Relaxed surfaces of TaSi5W2 (P4/mmm)

Miller indices refer to the conventional cell with roughly a = 3.2 Å, c = 10.6 Å. A slab's termination, or an adsorbate's site, needn't be the most stable one. Unless it was free, the lattice is the bulk crystal's, which may come from another functional.

A (001) slab (10 Si, 2 Ta and 4 W atoms), relaxed in r2SCAN:
16
Lattice="4.5199 0 0 0 4.5199 0 0 0 25.8292" pbc="T T F"
Si 0 0 7.782
W 2.26 0 8.957
W 0 2.26 8.957
Si 2.26 2.26 10.102
Si 0 0 10.249
Si 2.26 0 11.499
Si 0 2.26 11.499
Ta 0 0 12.928
Ta 2.26 2.26 12.902
Si 2.26 0 14.33
Si 0 2.26 14.33
Si 2.26 2.26 15.58
Si 0 0 15.727
W 2.26 0 16.872
W 0 2.26 16.872
Si 2.26 2.26 18.047

A (001) slab (5 Si, 1 Ta and 2 W atoms), relaxed in r2SCAN with the first 4 atoms held:
8
Lattice="3.196 0 0 0 3.196 0 0 0 24.4954" pbc="T T F"
Si 1.598 1.598 10.254
Si 0 0 11.588
W 1.598 1.598 12.884
Si 0 0 14.316
Si 1.598 1.598 7.66
Ta 0 0 8.87
W 1.598 1.598 15.767
Si 0 0 16.838

A (110) slab (25 Si, 5 Ta and 10 W atoms), relaxed in r2SCAN:
40
Lattice="4.5199 0 0 0 10.9292 0 0 0 23.9397" pbc="T T F"
Ta 2.26 0 7.422
Si 0 1.429 7.378
Si 2.26 2.787 7.424
Si 2.26 5.465 7.427
Si 2.26 8.142 7.424
Si 0 9.501 7.378
W 0 4.107 7.682
W 0 6.822 7.682
Ta 0 0 9.63
Si 2.26 1.367 9.66
Si 0 2.69 9.733
W 2.26 4.02 9.692
W 2.26 6.909 9.692
Si 0 8.239 9.733
Si 2.26 9.562 9.66
Si 0 5.465 9.857
Ta 2.26 0 11.97
Si 0 1.358 11.97
Si 2.26 2.713 11.97
W 0 3.975 11.97
Si 2.26 5.465 11.97
W 0 6.954 11.97
Si 2.26 8.216 11.97
Si 0 9.571 11.97
Si 0 5.465 14.082
Si 0 2.69 14.207
W 2.26 4.02 14.248
W 2.26 6.909 14.248
Si 0 8.239 14.207
Ta 0 0 14.31
Si 2.26 1.367 14.279
Si 2.26 9.562 14.279
W 0 4.107 16.258
W 0 6.822 16.258
Ta 2.26 0 16.517
Si 2.26 2.787 16.516
Si 2.26 5.465 16.512
Si 2.26 8.142 16.516
Si 0 1.429 16.562
Si 0 9.501 16.562

A (102) slab (20 Si, 4 Ta and 8 W atoms), relaxed in r2SCAN:
32
Lattice="3.196 0 0 0 12.6612 0 0 0 25.9387" pbc="T T F"
Si 0 6.94 7.526
Si 1.598 11.555 8.193
W 1.598 5.091 8.347
Ta 0 9.427 8.75
Si 0 3.06 8.987
Si 1.598 7.428 9.408
W 1.598 1.012 9.633
Si 0 11.765 10.114
Si 0 5.498 10.256
Si 1.598 9.836 10.841
W 1.598 3.595 10.995
Ta 0 7.829 11.549
Si 0 1.553 11.595
W 1.598 12.138 12.198
Si 1.598 5.824 12.307
Si 0 10.191 12.908
Si 0 3.837 13.03
Si 1.598 8.203 13.632
W 1.598 1.889 13.741
Si 0 12.474 14.344
Ta 0 6.198 14.39
W 1.598 10.433 14.943
Si 1.598 4.192 15.098
Si 0 8.53 15.683
Si 0 2.262 15.824
W 1.598 0.355 16.305
Si 1.598 6.6 16.531
Si 0 10.967 16.952
Ta 0 4.601 17.189
W 1.598 8.937 17.592
Si 1.598 2.472 17.745
Si 0 7.088 18.413

A (104) slab (25 Si, 5 Ta and 10 W atoms), relaxed in r2SCAN:
40
Lattice="3.196 0 0 0 16.8191 0 0 0 23.3077" pbc="T T F"
Ta 0 12.176 7.347
Si 1.598 10.136 7.374
Si 1.598 14.266 7.39
Si 0 16.378 7.449
Si 0 3.599 7.535
Si 0 7.56 7.525
W 1.598 5.604 7.745
W 1.598 1.588 7.841
Ta 0 9.54 9.353
Si 1.598 11.732 9.388
Si 0 13.841 9.386
W 1.598 15.86 9.379
Si 1.598 7.389 9.543
Si 0 5.294 9.691
Si 0 1.013 9.85
W 1.598 3.198 9.805
W 1.598 13.402 11.424
Si 1.598 9.235 11.488
Si 0 11.341 11.461
Ta 0 7.102 11.654
Si 0 15.511 11.654
Si 0 2.863 11.847
Si 1.598 4.968 11.82
W 1.598 0.802 11.883
W 1.598 11.005 13.503
Si 0 13.191 13.458
Si 0 8.91 13.617
Si 1.598 6.815 13.765
Si 0 0.363 13.922
Si 1.598 2.472 13.92
W 1.598 15.162 13.929
Ta 0 4.664 13.955
W 1.598 12.615 15.467
W 1.598 8.599 15.563
Si 0 6.644 15.783
Si 0 10.605 15.773
Si 1.598 4.068 15.934
Si 0 14.645 15.859
Si 1.598 16.757 15.918
Ta 0 2.028 15.96
